Relaxed structures: I-42d CuInSe2(110) on F-43m LiZnP(110)

1 cell of CuInSe2(110) on 2 of LiZnP(110), with [1-1-1] along [1-1-2]; the film is strained by −1.7% and −2.0% in the plane and +1.8% along its normal. The learned potential PET-MAD placed the film on the substrate, for up to three pairs of terminations. DFT then relaxed up to 6 Å on each side of the interface, with the rest of the substrate held and the rest of the film rigid, and the same atoms of each slab alone.

The interface (11 Cu, 11 In, 22 Li, 22 P, 22 Se and 22 Zn atoms), relaxed in r2SCAN+rVV10:
110
Lattice="4.023 5.6894 0 -4.023 5.6894 0 0 0 57.6" pbc="T T F"
Li 0.002 5.625 7.101
Li 0.002 11.315 7.101
P -2.01 7.103 7.292
P 2.013 7.103 7.292
Zn 0 2.505 7.734
Zn 0 8.194 7.734
P 0.001 4.304 9.287
Zn -2.01 5.736 9.287
Zn 2.013 5.736 9.287
P 0.001 9.994 9.287
Li -2.011 2.892 9.389
Li 2.012 2.892 9.389
Zn 0 2.832 11.337
Li 0.002 5.682 11.327
P -2.011 7.106 11.344
P 2.012 7.106 11.344
Zn 0 8.521 11.337
Li 0.002 11.372 11.327
Li -2.012 2.845 13.332
Li 2.012 2.845 13.332
P 0 4.267 13.332
Zn -2.012 5.689 13.332
Zn 2.012 5.689 13.332
P 0 9.957 13.332
Li 0 0 15.344
Zn 0 2.845 15.344
Li 0 5.689 15.344
P -2.012 7.112 15.344
P 2.012 7.112 15.344
Zn 0 8.534 15.344
Li -2.012 2.845 17.355
Li 2.012 2.845 17.355
P 0 4.267 17.355
Zn -2.012 5.689 17.355
Zn 2.012 5.689 17.355
P 0 9.957 17.355
Li 0 0 19.367
Zn 0 2.845 19.367
Li 0 5.689 19.367
P -2.012 7.112 19.367
P 2.012 7.112 19.367
Zn 0 8.534 19.367
Li -2.012 2.845 21.378
Li 2.012 2.845 21.378
P 0 4.267 21.378
Zn -2.012 5.689 21.378
Zn 2.012 5.689 21.378
P 0 9.957 21.378
Zn -0.002 2.836 23.373
Li 0.009 5.689 23.383
Li 4.019 5.687 23.384
P -2.011 7.103 23.384
P 2.012 7.114 23.361
Zn 0.001 8.529 23.375
Li 2.019 2.878 25.348
P 0.007 4.267 25.377
Zn -2.019 5.675 25.392
Zn 2.02 5.738 25.393
Li 2.007 8.529 25.378
P -0.006 9.955 25.375
Zn -0.029 2.756 27.306
Li 0.084 5.725 27.317
Li 3.923 5.66 27.373
P -2.01 7.132 27.365
P 2.013 7.145 27.396
Zn 0.036 8.484 27.36
Cu 2.058 5.782 29.207
Se 0.128 4.239 29.387
Se -0.133 9.868 29.447
In -2.067 5.712 29.478
Se 1.868 7.04 31.306
Cu 0.012 8.545 31.46
In -0.023 2.772 31.562
Se -1.873 7.077 31.661
Se 0.084 9.909 33.427
In 1.981 5.705 33.547
Cu -2.06 5.669 33.591
Se -0.155 4.23 33.694
Se -2.163 7.072 35.516
Cu -0.03 2.841 35.64
In -0.029 8.537 35.639
Se 2.104 7.071 35.765
Se 0.094 4.227 37.597
In -2.041 5.69 37.723
Cu 1.982 5.687 37.724
Se -0.153 9.915 37.847
Se 1.86 7.072 39.683
In -0.029 2.847 39.806
Cu -0.031 8.53 39.806
Se -1.919 7.071 39.932
Se 0.094 9.916 41.764
Cu -2.041 5.687 41.891
In 1.982 5.69 41.89
Se -0.153 4.225 42.014
Se -2.163 7.072 43.849
Cu -0.03 2.841 43.973
In -0.029 8.537 43.972
Se 2.104 7.071 44.098
Se 0.093 4.205 45.925
Cu 1.982 5.678 46.05
In -2.011 5.707 46.052
Se -0.127 9.926 46.197
Se 1.754 7.114 47.966
In -0.098 2.789 48.121
Se -1.887 7.147 48.208
Cu -0.042 8.799 48.351
In 2.134 5.179 49.609
Cu -2.066 5.251 49.567
Se -0.104 4.139 50.324
Se 0.173 9.791 50.499

The strained slab of I-42d CuInSe2(110) alone (11 Cu, 11 In and 22 Se atoms), relaxed in r2SCAN+rVV10:
44
Lattice="4.023 5.6894 0 -4.023 5.6894 0 0 0 34.56" pbc="T T F"
Se -0.247 9.794 6.58
Se 0.043 4.155 6.765
In -2.208 5.182 7.464
Cu 2.003 5.253 7.517
Cu -0.018 8.794 8.72
Se 1.828 7.142 8.881
In 0.035 2.796 8.966
Se -1.81 7.113 9.12
Se 0.074 9.922 10.884
Cu -2.039 5.684 11.037
In 1.956 5.701 11.04
Se -0.154 4.206 11.166
Se -2.163 7.072 12.992
Cu -0.03 2.841 13.116
In -0.029 8.537 13.115
Se 2.104 7.071 13.241
Se 0.094 4.227 15.073
In -2.041 5.69 15.199
Cu 1.982 5.687 15.2
Se -0.153 9.915 15.323
Se 1.86 7.072 17.159
In -0.029 2.847 17.282
Cu -0.031 8.53 17.283
Se -1.919 7.071 17.408
Se 0.094 9.916 19.24
Cu -2.041 5.687 19.367
In 1.982 5.69 19.366
Se -0.153 4.225 19.49
Se -2.163 7.072 21.326
Cu -0.03 2.841 21.449
In -0.029 8.537 21.448
Se 2.104 7.071 21.574
Se 0.093 4.205 23.402
In -2.011 5.707 23.528
Cu 1.982 5.678 23.526
Se -0.127 9.926 23.674
Se 1.754 7.114 25.442
In -0.098 2.789 25.597
Se -1.887 7.147 25.684
Cu -0.042 8.799 25.828
Cu -2.066 5.251 27.043
In 2.134 5.179 27.085
Se -0.104 4.139 27.8
Se 0.173 9.791 27.976
